Relaxed point defects in KCuSe2 (P4/mbm)

Each is one defect in a periodic cell, named by the atoms that it adds and removes. Nearby atoms may have rearranged, and its site needn't be the most stable one. Unless it was free, the lattice is the bulk crystal's, which may come from another functional.

One Cu vacancy (Cu15K16Se32), relaxed in r2SCAN:
63
Lattice="7.6608 7.6608 -7.0873 7.6608 -7.6608 -7.0873 -7.6608 -7.6608 -7.0873" pbc="T T T"
K 7.667 -7.625 -17.687
K 3.866 -3.824 -17.687
K 11.46 -3.833 -17.687
Cu 7.664 -3.827 -17.528
Se 4.829 -8.82 -15.948
Se 2.671 -6.662 -15.948
Se 6.517 -4.974 -15.845
Se 8.811 -2.68 -15.845
Cu 3.747 -7.745 -14.175
K 7.61 -7.704 -14.175
K 3.787 -3.881 -14.175
Cu 0.002 -3.828 -14.175
Cu 7.664 -3.827 -14.175
K 11.539 -3.778 -14.175
Cu 3.839 -0.006 -14.175
Se -0.835 -12.326 -12.482
Se 0.841 -10.65 -12.483
Se 6.517 -4.974 -12.504
Se 8.811 -2.68 -12.504
Se 4.829 -8.82 -12.401
Se 2.671 -6.662 -12.401
Se -1.072 -4.916 -12.402
Se 1.077 -2.741 -12.402
Se 4.918 -1.085 -12.403
Se 12.654 -0.996 -12.401
Se 2.761 1.073 -12.4
Se 10.495 1.163 -12.401
Cu 7.664 -3.827 -10.822
K 7.667 -7.625 -10.662
K 3.866 -3.824 -10.662
K 11.46 -3.833 -10.662
K 7.658 -0.031 -10.662
Cu -3.829 -7.659 -10.631
K -0.003 -7.692 -10.6
Cu 3.832 -7.66 -10.63
Cu 0.002 -3.828 -10.631
Cu 3.832 0.002 -10.631
Cu 11.492 0.001 -10.631
Se -2.743 -8.745 -8.859
Se 4.993 -8.657 -8.861
Se -4.9 -6.588 -8.862
Se 2.834 -6.498 -8.861
Se -1.085 -4.902 -8.86
Se 1.089 -2.754 -8.86
Se 4.904 -1.07 -8.862
Se 2.746 1.088 -8.859
Se 6.589 2.745 -8.86
Se 8.738 4.92 -8.86
Se 6.826 -4.665 -8.78
Se 8.502 -2.989 -8.779
K -7.589 -7.604 -7.087
K 0.053 -7.613 -7.087
Cu 3.917 -7.574 -7.087
K -3.883 -3.899 -7.087
Cu 0.002 -3.828 -7.087
K 3.888 -3.758 -7.087
K 7.592 -0.053 -7.087
Cu 3.825 0.009 -7.087
Se -1.085 -4.902 -5.314
Se 1.089 -2.754 -5.314
Se 4.904 -1.07 -5.313
Se 2.746 1.088 -5.316
Cu 0.002 -3.828 -3.544
